Relaxed point defects in NbGeIr (F-43m)

Each is one defect in a periodic cell, named by the atoms that it adds and removes. Nearby atoms may have rearranged, and its site needn't be the most stable one. Unless it was free, the lattice is the bulk crystal's, which may come from another functional.

One interstitial Ir atom (Ge36Ir37Nb36, charge +4, atomic moments summing to 0.8 μB), relaxed in r2SCAN:
109
Lattice="0 -5.9868 11.9736 11.9736 0 5.9868 -5.9868 11.9736 0" pbc="T T T"
Ge -2.99 5.988 0.007
Ir 1.489 1.503 1.504
Ir -1.497 4.49 1.493
Ge -0.004 0.003 2.982
Nb 3.006 -0.008 2.979
Nb 0 2.993 2.987
Ge 2.997 2.99 2.988
Nb -2.992 5.995 2.979
Ge -0.004 5.992 2.987
Ge -2.973 8.961 2.978
Nb 0.006 8.979 2.993
Ge 0.003 11.97 2.995
Ir 1.526 -1.529 4.454
Ir -1.499 1.5 4.54
Ir 4.484 1.494 4.491
Ir 1.512 4.504 4.471
Ir -1.487 7.473 4.495
Ir 4.498 7.487 4.481
Ir 1.499 10.476 4.49
Nb 0.081 -0.082 5.901
Ge 0.052 3.055 5.922
Ge 3.001 0.001 5.984
Nb 5.991 -0.008 5.987
Ge 8.979 0.001 5.982
Nb 11.963 0.01 5.995
Nb 2.993 2.99 5.984
Ge 5.97 2.971 6.002
Nb 8.98 2.981 5.996
Ge -2.99 5.998 5.991
Nb 0.006 5.988 5.989
Ge 2.993 5.993 5.985
Nb 5.969 5.983 5.994
Nb -2.978 8.969 5.981
Ge -0.002 8.983 5.986
Nb 2.995 8.981 5.986
Ge 5.979 8.985 5.984
Ir 4.481 -1.487 7.481
Ir -1.49 1.493 7.482
Ir 1.441 1.498 7.482
Ir 7.491 1.494 7.492
Ir -1.495 4.441 7.485
Ir 4.473 4.481 7.481
Ir -4.491 7.486 7.483
Ir 1.489 7.481 7.479
Ir 7.487 7.485 7.464
Ir 4.485 10.484 7.486
Nb 0.003 -3 8.977
Ge 2.996 -2.995 8.975
Ge 0.056 -0.062 9.04
Nb 3 0.002 8.978
Ge 5.982 0 8.974
Nb 8.978 -0.008 8.98
Ge 2.999 2.989 8.981
Nb 5.978 2.993 8.972
Ge 8.983 2.99 8.968
Ge -3.056 3.058 9.041
Nb -2.994 5.99 8.983
Ge -0.004 5.997 8.979
Nb 3.003 6.002 8.984
Ge 5.97 6.003 8.962
Nb -0.008 8.973 8.971
Ge 2.988 8.979 8.973
Nb 5.991 8.974 8.962
Nb 0.082 3.075 9.061
Ir -1.497 1.495 10.419
Ir 7.456 4.522 10.447
Ir 1.515 -1.509 10.491
Ir 7.464 -1.511 10.461
Ir 4.491 1.497 10.476
Ir -4.506 4.513 10.493
Ir 1.528 4.522 10.505
Ir -1.499 7.479 10.472
Ir 4.491 7.503 10.481
Ge 8.918 -0.064 11.909
Nb 8.903 3.076 11.895
Ge -0.003 -2.997 11.972
Nb 3.002 -2.999 11.981
Ge 5.982 -2.997 11.971
Nb 8.979 -2.992 11.975
Nb 0.003 -0.002 11.977
Ge 2.996 0.004 11.976
Nb 5.987 -0.001 11.971
Nb -2.993 2.999 11.969
Ge -0.003 2.988 11.979
Nb 3.007 2.997 11.987
Ge 5.977 2.989 11.977
Ge -2.995 5.993 11.977
Nb 0.007 5.999 11.986
Ge 3.007 6.002 11.991
Nb 5.978 5.999 11.972
Ge 5.986 8.974 11.976
Ir 7.487 -4.477 13.476
Ir 4.497 -1.488 13.467
Ir 10.481 -1.443 13.471
Ir 1.491 1.499 13.462
Ir 7.538 1.497 13.468
Ir -1.488 4.487 13.457
Ir 4.503 4.487 13.474
Nb 5.975 -3.005 14.966
Ge 8.985 -3.006 14.964
Nb 8.897 -0.082 15.045
Nb 2.999 0.007 14.96
Ge 5.973 0.005 14.963
Ge 2.992 2.994 14.965
Nb 5.99 2.996 14.97
Nb 2.997 5.983 14.969
Ge 5.982 5.992 14.968
Ir 10.479 -4.479 16.457
Ir 7.454 -1.526 16.489

One interstitial Nb atom (Ge36Ir36Nb37, charge +4, atomic moments summing to 0.9 μB), relaxed in r2SCAN:
109
Lattice="0 -5.9868 11.9736 11.9736 0 5.9868 -5.9868 11.9736 0" pbc="T T T"
Ge -2.996 5.982 0.03
Ir 1.493 1.5 1.494
Ir -1.495 4.489 1.498
Ge -0.004 0.001 2.961
Nb 3.006 0.002 2.979
Nb -0.002 2.983 2.974
Ge 2.989 2.989 2.991
Nb -2.991 5.997 2.988
Ge -0.01 5.989 2.998
Nb 2.983 5.981 2.998
Ge -2.982 8.972 2.992
Nb 0.004 8.981 3
Ge 0 11.97 2.998
Ir 1.516 -1.513 4.468
Ir -1.501 1.495 4.509
Ir 4.485 1.5 4.491
Ir 1.501 4.498 4.484
Ir -1.493 7.485 4.497
Ir 4.485 7.484 4.489
Ir 1.495 10.479 4.491
Nb 0.084 -0.087 5.9
Ge 0.051 3.06 5.914
Ge 3.026 0.001 5.986
Nb 5.996 -0.003 5.986
Ge 8.981 -0.003 5.981
Nb 3.008 2.982 5.996
Ge 5.983 2.98 5.996
Nb 8.983 2.977 5.993
Ge -2.996 6.018 5.989
Nb -0.002 6.008 5.998
Ge 2.988 5.99 5.994
Nb 5.971 5.988 5.996
Nb -2.978 8.977 5.991
Ge 0.001 8.99 5.989
Nb 2.992 8.98 5.986
Ge 5.982 8.977 5.983
Ir 4.489 -1.488 7.484
Nb -1.475 1.516 7.504
Ir 1.477 1.488 7.477
Ir 7.489 1.495 7.488
Ir -1.504 4.481 7.48
Ir 4.482 4.485 7.48
Ir -4.49 7.489 7.488
Ir 1.492 7.488 7.482
Ir 7.486 7.489 7.476
Ir 4.489 10.48 7.481
Nb -0.004 -3.012 8.979
Ge 2.994 -2.985 8.976
Nb 5.985 -2.992 8.98
Ge 0.054 -0.077 9.043
Nb 3.012 0.006 8.975
Ge 5.987 0.003 8.977
Nb 8.981 -0.007 8.969
Ge 3.005 2.994 8.985
Nb 5.979 2.99 8.971
Ge 8.979 2.992 8.956
Ge -3.068 3.057 9.036
Nb -2.984 6.009 8.978
Ge -0.003 6.013 8.982
Nb 3.001 6.002 8.983
Ge 5.974 5.998 8.969
Ge 2.992 8.981 8.974
Nb 5.985 8.974 8.965
Nb 0.086 3.084 9.067
Ir 1.505 -1.5 10.488
Ir 7.468 -1.507 10.465
Ir -1.506 1.488 10.457
Ir 4.488 1.497 10.477
Ir -4.496 4.501 10.485
Ir 1.532 4.533 10.515
Ir 7.458 4.518 10.454
Ir -1.503 7.489 10.474
Ir 4.491 7.497 10.478
Ge 8.917 -0.065 11.914
Nb 8.893 3.078 11.891
Ge -0.006 -2.998 11.968
Nb 2.99 -2.991 11.972
Ge 5.977 -2.993 11.976
Nb 8.974 -3.004 11.974
Nb -0.005 0.004 11.993
Ge 2.988 0.007 11.978
Nb 5.972 -0.004 11.975
Nb -2.981 2.986 11.988
Ge -0.001 2.993 11.993
Nb 2.998 2.995 11.99
Ge 5.956 2.992 11.975
Ge -2.989 5.99 11.974
Nb 0 6.002 11.986
Ge 3.005 6.004 11.995
Nb 5.975 5.995 11.978
Ge 5.985 8.956 11.976
Ir 7.478 -4.481 13.478
Ir 4.484 -1.492 13.469
Ir 10.473 -1.48 13.469
Ir 1.488 1.495 13.471
Ir 7.497 1.494 13.469
Ir -1.498 4.488 13.467
Ir 4.493 4.488 13.479
Nb 5.971 -3.003 14.964
Ge 8.981 -3.024 14.966
Nb 8.89 -0.087 15.048
Ge 5.95 -0.002 14.966
Ge 2.983 2.99 14.97
Nb 5.965 2.983 14.969
Nb 2.99 5.981 14.972
Ge 5.983 5.983 14.962
Ir 10.48 -4.49 16.46
Ir 7.461 -1.515 16.483
Nb 5.991 5.979 17.953

One interstitial Ge atom (Ge37Ir36Nb36, charge +3, atomic moments summing to 0.9 μB), relaxed in r2SCAN:
109
Lattice="0 -5.9868 11.9736 11.9736 0 5.9868 -5.9868 11.9736 0" pbc="T T T"
Ir 1.494 1.498 1.504
Ir -1.495 4.491 1.497
Ge 0.002 -0.006 2.981
Nb 3.005 -0.003 2.987
Nb 0.002 2.992 2.981
Ge 2.998 2.991 2.991
Nb -2.991 5.994 2.985
Ge -0.001 5.991 2.992
Ge -2.985 8.973 2.989
Nb 0.005 8.979 2.996
Ge 0.002 11.971 2.995
Ir 1.514 -1.513 4.473
Ir -1.498 1.499 4.507
Ir 4.487 1.494 4.492
Ir 1.518 4.511 4.468
Ir -1.493 7.48 4.493
Ir 4.494 7.49 4.486
Ir 1.497 10.479 4.49
Nb 0.058 -0.058 5.927
Ge 0.082 3.072 5.904
Ge 3.005 -0.005 5.982
Nb 5.991 -0.005 5.986
Ge 8.978 -0.002 5.981
Nb 11.967 0.006 5.996
Nb 3.007 2.99 5.985
Ge 5.982 2.984 5.993
Nb 8.981 2.982 5.994
Ge -3.001 6 5.98
Nb 0.004 5.997 5.985
Ge 2.996 5.992 5.986
Nb 5.979 5.987 5.993
Ge 8.976 5.981 5.998
Nb -2.981 8.972 5.986
Ge 0 8.984 5.984
Nb 2.994 8.979 5.986
Ge 5.98 8.98 5.989
Ir 4.485 -1.492 7.481
Ge -1.497 1.494 7.475
Ir 1.478 1.497 7.484
Ir 7.486 1.495 7.488
Ir -1.499 4.47 7.482
Ir 4.481 4.489 7.483
Ir -4.491 7.486 7.484
Ir 1.493 7.482 7.478
Ir 7.486 7.486 7.475
Ir 4.485 10.481 7.487
Nb 0.001 -3.006 8.981
Ge 2.995 -2.995 8.979
Nb 3.008 -0.003 8.981
Ge 5.983 0 8.974
Nb 8.979 -0.005 8.968
Nb 0.058 3.047 9.039
Ge 3.003 2.997 8.986
Nb 5.979 2.991 8.972
Ge 8.973 2.998 8.966
Nb -2.993 5.998 8.98
Ge 0.004 5.997 8.984
Nb 3 5.998 8.979
Ge 5.976 5.996 8.971
Nb -0.008 8.972 8.97
Ge 2.99 8.977 8.974
Nb 5.987 8.972 8.969
Ge 0.08 -0.08 9.063
Ge -3.074 3.071 9.062
Ir 1.518 -1.516 10.498
Ir 7.46 -1.518 10.456
Ir -1.495 1.499 10.461
Ir 4.489 1.496 10.477
Ir -4.51 4.514 10.496
Ir 1.514 4.511 10.493
Ir 7.464 4.511 10.456
Ir -1.498 7.477 10.473
Ir 4.489 7.494 10.481
Ge 8.892 -0.079 11.89
Nb 8.922 3.051 11.915
Ge -0.001 -2.998 11.974
Nb 3.005 -3.005 11.984
Ge 5.983 -3 11.974
Nb 8.979 -3.006 11.975
Nb 0.004 -0.002 11.989
Ge 2.993 -0.001 11.978
Nb 5.974 -0.004 11.973
Nb -2.991 2.994 11.986
Ge 0.006 2.997 11.987
Nb 3.001 2.993 11.983
Ge 5.971 2.998 11.966
Ge -2.993 5.989 11.979
Nb 0.003 5.995 11.984
Ge 3.001 5.991 11.984
Nb 5.979 5.994 11.974
Ge 5.991 8.969 11.969
Ir 7.488 -4.484 13.474
Ir 4.498 -1.493 13.469
Ir 10.476 -1.471 13.47
Ir 1.495 1.5 13.466
Ir 7.5 1.5 13.469
Ir -1.492 4.489 13.466
Ir 4.495 4.489 13.472
Nb 5.981 -3.005 14.969
Ge 8.975 -3.006 14.973
Nb 8.924 -0.056 15.024
Nb 3.004 0.006 14.961
Ge 5.975 -0.005 14.972
Ge 2.988 2.995 14.968
Nb 5.975 2.994 14.969
Nb 2.994 5.983 14.97
Ge 5.981 5.989 14.965
Ir 10.476 -4.483 16.46
Ir 7.468 -1.511 16.482

Ge in place of one Ir atom (Ge37Ir35Nb36, charge +4, atomic moments summing to 0.8 μB), relaxed in r2SCAN:
108
Lattice="0 -5.9868 11.9736 11.9736 0 5.9868 -5.9868 11.9736 0" pbc="T T T"
Ge 1.611 1.609 1.383
Ir -1.471 4.458 1.511
Nb 2.974 -0.017 3.005
Nb -0.017 2.977 3.009
Nb -2.992 5.972 2.989
Ge 0.003 5.997 2.984
Ge -3.003 8.962 2.989
Nb 0 8.992 2.992
Ge -0.09 -0.083 3.073
Ge 3.091 3.096 3.063
Ir 1.499 -1.497 4.485
Ir -1.502 1.5 4.489
Ir 4.453 1.485 4.457
Ir 1.478 4.462 4.46
Ir -1.495 7.483 4.475
Ir 4.487 7.487 4.489
Ir 1.491 10.49 4.486
Nb -0.002 -0.002 6.009
Ge 2.977 0 5.997
Nb 5.976 0.001 5.979
Ge 8.962 -0.004 5.992
Ge -0.008 2.985 6.001
Nb 2.974 2.98 6.006
Ge 5.966 2.982 5.979
Nb 8.96 2.971 6.002
Ge -2.993 5.981 5.968
Nb 0 5.984 5.98
Ge 2.984 5.977 5.975
Nb 5.981 5.971 5.983
Ge 8.983 5.966 5.994
Nb -2.989 8.975 5.973
Ge -0.007 8.983 5.974
Nb 2.985 8.977 5.983
Ge 5.984 8.957 5.993
Nb 5.975 11.949 6.007
Ir 4.485 -1.49 7.471
Ir 1.49 1.5 7.487
Ir 7.47 1.491 7.477
Ir -1.499 4.492 7.477
Ir 4.477 4.482 7.474
Ir -4.485 7.485 7.471
Ir 1.491 7.484 7.469
Ir 7.484 7.472 7.485
Ir 4.486 10.474 7.476
Ge 2.993 -2.992 8.937
Nb -2.995 5.988 8.949
Nb 0.012 -3.002 8.955
Ge -0.012 0.011 8.985
Nb 2.997 0.01 8.976
Ge 5.972 -0.003 8.98
Nb 8.953 -0.003 8.976
Ge -2.997 2.998 8.988
Nb -0.004 2.998 8.99
Ge 2.985 2.996 8.989
Nb 5.977 2.99 8.979
Ge 8.958 2.977 8.978
Ge 0.006 5.981 8.969
Nb 2.991 5.982 8.974
Ge 5.98 5.968 8.973
Nb 5.987 8.948 8.974
Nb 0.009 8.982 8.963
Ge 2.987 8.971 8.977
Ir 1.498 -1.484 10.471
Ir 7.483 -1.494 10.472
Ir -1.504 1.505 10.496
Ir 4.489 1.504 10.478
Ir -4.501 4.518 10.509
Ir 1.496 4.498 10.483
Ir 7.485 4.485 10.468
Ir -1.487 7.486 10.464
Ir 4.491 7.479 10.467
Ge -0.074 -2.893 11.874
Nb 3.113 -2.873 11.854
Ge -2.891 5.918 11.872
Ge 6.029 -2.995 11.974
Nb 8.992 -2.995 11.968
Nb 0.008 0.029 11.983
Ge 2.991 0.046 11.978
Nb 6.001 0.012 11.972
Ge 8.977 -0.005 11.98
Nb -3.008 2.97 11.991
Ge -0.008 3.015 11.981
Nb 3.004 3.009 11.978
Ge 5.987 2.997 11.974
Nb 8.976 2.989 11.975
Nb 0.031 5.997 11.979
Ge 3.007 5.988 11.974
Nb 5.991 5.978 11.963
Ge 5.984 8.974 11.963
Ir 7.499 -4.489 13.475
Ir 4.501 -1.485 13.469
Ir 10.482 -1.5 13.473
Ir 1.493 1.515 13.474
Ir 7.485 1.501 13.476
Ir -1.527 4.521 13.485
Ir 4.501 4.497 13.478
Ge 5.995 -5.977 14.959
Nb 6.016 -3 14.96
Ge 9 -3.001 14.976
Nb 2.991 0.031 14.961
Ge 5.996 0.003 14.977
Nb 8.983 -0.004 14.975
Ge 2.997 3.011 14.971
Nb 5.997 2.993 14.971
Nb 3.009 5.989 14.974
Ge 6 5.993 14.957
Ir 10.511 -4.505 16.498
Ir 7.488 -1.513 16.47

One Nb vacancy (Ge36Ir36Nb35, charge -5), loosely relaxed in r2SCAN:
107
Lattice="0 -5.9868 11.9736 11.9736 0 5.9868 -5.9868 11.9736 0" pbc="T T T"
Ir -1.493 4.497 1.493
Ir 1.592 1.595 1.588
Ge 0.003 0 2.837
Nb 2.988 0.004 2.983
Ge 5.983 0.001 2.993
Nb 0.01 2.984 2.98
Ge 3.019 3.019 3.017
Nb -2.991 5.985 2.987
Ge 0 5.981 2.993
Nb 3.001 5.995 3.001
Ge -2.996 8.98 2.991
Nb 0.001 8.986 2.993
Ir 1.497 -1.494 4.492
Ir -1.491 1.497 4.488
Ir 4.507 1.51 4.503
Ir 1.506 4.506 4.504
Ir -1.497 7.486 4.49
Ir 4.492 7.486 4.494
Ir 1.49 10.481 4.492
Nb 0.008 -0.001 5.954
Ge 3.004 0 5.975
Nb 6.016 0 5.988
Ge 9.131 0.003 5.987
Nb -2.986 2.987 5.977
Ge 0.005 2.99 5.973
Nb 3.004 2.997 5.988
Ge 5.999 3.009 5.99
Nb 8.992 2.988 5.98
Ge -2.995 5.985 5.991
Nb -0.001 5.989 5.984
Ge 2.996 5.999 5.994
Nb 5.988 6.017 5.993
Nb -3 8.979 5.986
Ge 0.004 8.981 5.986
Nb 3.003 8.992 5.994
Ge 5.986 9.13 5.99
Ir 4.49 -1.495 7.483
Ir 1.503 1.499 7.477
Ir 7.481 1.501 7.482
Ir -1.484 4.481 7.47
Ir 4.49 4.497 7.491
Ir -4.494 7.482 7.478
Ir 1.482 7.472 7.494
Ir 7.483 7.481 7.484
Ir 4.397 10.384 7.579
Nb -0.005 -3.004 8.986
Ge 2.988 -2.997 8.978
Ge 0.003 -0.013 8.963
Nb 2.992 -0.007 8.979
Ge 5.99 0.001 8.976
Nb 8.991 -0.004 8.968
Ge -2.971 2.967 8.953
Nb 0.001 2.984 8.975
Ge 2.992 2.993 8.98
Nb 5.995 2.993 8.978
Ge 8.984 2.994 8.977
Nb -3.006 5.979 8.988
Ge -0.015 5.979 8.983
Nb 2.99 5.984 8.989
Ge 5.986 5.996 8.991
Nb -0.009 8.973 8.984
Ge 2.966 8.956 9.004
Nb 5.982 8.989 8.974
Ir -4.397 4.394 10.382
Ir 1.496 -1.49 10.473
Ir 7.466 -1.5 10.484
Ir -1.483 1.481 10.465
Ir 4.487 1.502 10.473
Ir 1.49 4.485 10.477
Ir 7.484 4.49 10.477
Ir -1.5 7.481 10.477
Ir 4.479 7.47 10.493
Ge 0 -3.146 11.969
Nb 2.982 -3.004 11.977
Ge 5.967 -2.993 11.972
Nb 8.972 -2.996 11.972
Ge -2.993 0.002 11.972
Nb 0.004 -0.03 11.974
Ge 2.99 -0.006 11.971
Nb 5.982 0.004 11.969
Ge 8.978 -0.001 11.953
Nb -3.002 2.998 11.967
Ge -0.012 2.979 11.973
Nb 2.993 2.995 11.98
Ge 5.984 2.996 11.978
Ge -3.151 5.982 11.972
Nb -0.032 5.98 11.974
Ge 2.975 5.982 11.985
Nb 5.987 5.983 12.002
Ge 5.984 8.978 11.97
Ir 10.471 -1.484 13.449
Ir 7.463 -4.482 13.459
Ir 4.499 -1.477 13.473
Ir 1.497 1.497 13.471
Ir 7.489 1.49 13.452
Ir -1.494 4.491 13.468
Ir 4.486 4.492 13.465
Ge 8.952 -2.968 14.939
Nb 5.988 -2.985 14.969
Ge 5.986 0.018 14.966
Nb 8.983 0 14.957
Ge 2.99 2.996 14.97
Nb 5.992 3.004 14.977
Nb 3 5.991 14.977
Ge 5.981 5.984 15.119
Ir 10.381 -4.391 16.367
Ir 7.475 -1.474 16.457

Ir in place of one Ge atom (Ge35Ir37Nb36, charge -4, atomic moments summing to 0.9 μB), relaxed in r2SCAN:
108
Lattice="0 -5.9868 11.9736 11.9736 0 5.9868 -5.9868 11.9736 0" pbc="T T T"
Ir 1.395 1.407 1.392
Ir -1.488 4.512 1.488
Ge 0.004 -0.001 2.976
Nb 3.016 0.103 2.979
Nb 0.079 2.995 2.993
Ir 2.914 2.995 2.982
Nb 3.018 5.894 3.003
Nb -2.979 6 2.988
Ge 0 6 3.007
Ge -2.995 9.025 2.986
Nb 0.006 8.977 2.981
Ge 0.01 11.965 3.002
Ir 1.5 -1.477 4.492
Ir -1.481 1.5 4.495
Ir -1.517 7.519 4.485
Ir 4.504 7.47 4.491
Ir 1.519 10.45 4.478
Ir 4.598 1.409 4.58
Ir 1.406 4.592 4.582
Nb 3.017 3.008 5.886
Ge 0.005 -2.983 5.988
Nb 0.02 0.014 5.98
Ge 3.012 0.005 5.988
Nb 6.025 -0.034 6.018
Ge 8.983 -0.011 5.982
Nb -2.975 3 5.98
Ge 0.004 3.017 5.991
Ge 6.003 2.985 5.987
Nb 8.99 3.004 5.983
Ge -2.995 6.003 5.995
Nb -0.035 6.027 6.017
Ge 2.983 5.989 5.992
Nb 5.993 5.979 5.978
Nb -2.997 8.998 5.997
Ge 0.003 8.981 5.997
Nb 3.005 8.961 5.986
Ge 5.99 8.969 5.982
Ir 4.488 -1.508 7.511
Ir 1.502 1.504 7.471
Ir 7.517 1.51 7.497
Ir -1.509 4.494 7.506
Ir 4.504 4.504 7.475
Ir -4.494 7.492 7.491
Ir 1.508 7.497 7.509
Ir 7.492 7.492 7.481
Ir 4.484 10.453 7.49
Ge 2.995 3.003 8.94
Nb 0.001 -2.984 8.988
Ge 2.989 -2.993 9.021
Nb 5.991 -2.997 8.998
Ge 0.009 0.004 8.978
Nb 2.994 0.005 8.981
Ge 6.005 0.004 8.98
Nb 9.005 0.001 8.983
Ge -2.983 2.989 8.984
Nb 0.009 2.992 8.976
Nb 6.008 3.006 8.968
Ge 9.019 3.009 8.981
Nb -2.992 5.994 8.993
Ge 0 5.99 8.991
Nb 3.007 5.984 8.979
Ge 5.996 5.994 8.976
Ge 3.007 8.972 8.99
Nb 6.001 8.986 8.985
Ir 4.493 1.526 10.449
Ir 1.498 -1.487 10.486
Ir 7.513 -1.5 10.467
Ir -1.487 1.499 10.476
Ir -4.484 4.471 10.458
Ir 1.502 4.493 10.472
Ir 7.497 4.507 10.476
Ir -1.491 7.479 10.492
Ir 4.503 7.482 10.484
Nb 6.022 0.035 11.936
Ge -0.007 -3 11.964
Ge 6 -2.98 11.972
Nb 8.988 -2.996 11.977
Ge -2.989 0.006 11.969
Nb 0.018 -0.006 11.981
Ge 3.015 0.002 11.966
Ge 8.997 0.007 11.97
Nb -2.982 2.996 11.972
Ge 0.008 2.991 11.971
Nb 2.996 2.985 11.965
Ge 6 3.002 11.962
Ge -3.01 5.981 11.97
Nb 0.001 5.992 11.981
Ge 2.994 5.985 11.971
Nb 5.997 5.988 11.976
Nb 3.013 -3.007 12.07
Ir 4.594 -1.405 13.38
Ir 7.481 -4.49 13.464
Ir 10.482 -1.488 13.468
Ir 1.505 1.489 13.462
Ir 7.51 1.517 13.469
Ir -1.487 4.501 13.456
Ir 4.494 4.485 13.459
Ge 6.002 0.003 14.949
Nb 5.908 -2.992 14.965
Ge 8.95 -2.985 14.956
Nb 8.988 0.001 14.968
Ge 3.004 2.954 14.958
Nb 5.989 2.981 14.962
Nb 2.989 5.975 14.956
Ge 5.98 5.982 14.96
Ir 10.453 -4.479 16.435
Ir 7.483 -1.485 16.46
Nb 5.95 5.953 17.923

One Nb vacancy (Ge36Ir36Nb35, charge -4, atomic moments summing to 0.8 μB), relaxed in r2SCAN:
107
Lattice="0 -5.9868 11.9736 11.9736 0 5.9868 -5.9868 11.9736 0" pbc="T T T"
Ir 1.564 1.534 1.526
Ir -1.489 4.494 1.493
Ge -0.002 -0.007 2.877
Nb 2.988 -0.016 2.981
Nb 0.006 2.965 2.964
Ge 2.997 2.993 2.989
Nb -2.989 5.978 2.989
Ge 0.001 5.975 2.992
Nb 2.999 5.988 2.997
Ge -2.993 8.97 3
Nb 0.007 8.978 3
Ir 1.5 -1.495 4.497
Ir -1.491 1.5 4.49
Ir 4.494 1.508 4.488
Ir 1.505 4.489 4.489
Ir -1.492 7.476 4.494
Ir 4.493 7.482 4.49
Ir 1.488 10.48 4.493
Nb 0.005 -0.002 5.965
Ge 3.001 0.002 5.979
Nb 6.008 0.002 5.982
Ge 9.125 0.003 5.987
Nb -2.99 2.99 5.982
Ge 0.001 2.991 5.975
Nb 3 2.991 5.982
Ge 5.992 3.005 5.984
Nb 8.991 2.982 5.978
Ge -2.995 5.983 5.99
Nb 0.004 5.978 5.983
Ge 2.993 5.992 5.988
Nb 5.988 6.003 5.991
Ge 8.978 5.982 5.984
Nb -2.993 8.979 5.985
Ge 0.005 8.977 5.988
Nb 3.006 8.994 5.992
Ge 5.982 9.087 5.997
Ir 4.494 -1.492 7.481
Ir 1.499 1.502 7.479
Ir 7.474 1.501 7.478
Ir -1.495 4.483 7.481
Ir 4.485 4.493 7.486
Ir -4.488 7.485 7.474
Ir 1.486 7.47 7.491
Ir 7.486 7.472 7.487
Ir 4.409 10.39 7.571
Nb -0.001 -3.002 8.984
Ge 2.991 -2.988 8.973
Ge -0.004 -0.005 8.966
Nb 2.994 -0.001 8.976
Ge 5.99 0.004 8.978
Nb 8.991 -0.001 8.962
Ge -2.994 2.996 8.982
Nb -0.003 2.987 8.978
Ge 2.992 2.991 8.98
Nb 5.993 2.993 8.976
Ge 8.982 2.991 8.974
Nb -3.004 5.999 8.991
Ge -0.009 5.978 8.982
Nb 2.992 5.982 8.987
Ge 5.983 5.991 8.99
Nb 0 8.979 8.977
Ge 2.973 8.96 9
Nb 5.989 8.988 8.974
Ir -4.429 4.458 10.448
Ir 1.498 -1.48 10.47
Ir 7.469 -1.497 10.484
Ir -1.499 1.495 10.467
Ir 4.489 1.502 10.476
Ir 1.493 4.485 10.476
Ir 7.483 4.488 10.478
Ir -1.489 7.488 10.469
Ir 4.477 7.472 10.491
Ge -0.003 -3.107 11.962
Nb 2.982 -3.004 11.957
Ge 5.974 -2.991 11.971
Nb 8.974 -2.993 11.972
Ge 11.969 -2.994 11.972
Nb -0.001 -0.019 11.97
Ge 2.991 -0.002 11.971
Nb 5.985 0.006 11.974
Ge 8.974 0.006 11.959
Nb -3.003 2.997 11.99
Ge -0.007 2.981 11.973
Nb 2.995 2.994 11.98
Ge 5.985 2.997 11.981
Ge -3.052 5.984 11.973
Nb -0.012 5.981 11.975
Ge 2.981 5.982 11.986
Nb 5.988 5.986 11.991
Ir 7.467 -4.48 13.46
Ir 4.49 -1.488 13.468
Ir 10.464 -1.48 13.453
Ir 1.498 1.494 13.47
Ir 7.487 1.504 13.468
Ir -1.487 4.483 13.474
Ir 4.491 4.489 13.467
Ge 8.958 -2.972 14.944
Ge 5.987 -5.986 14.966
Nb 5.984 -2.99 14.964
Ge 5.983 0.015 14.964
Nb 8.977 0.004 14.963
Ge 2.991 2.996 14.972
Nb 5.988 3.02 14.997
Nb 3.002 5.99 14.983
Ge 5.98 5.992 15.079
Ir 10.396 -4.398 16.374
Ir 7.471 -1.479 16.451
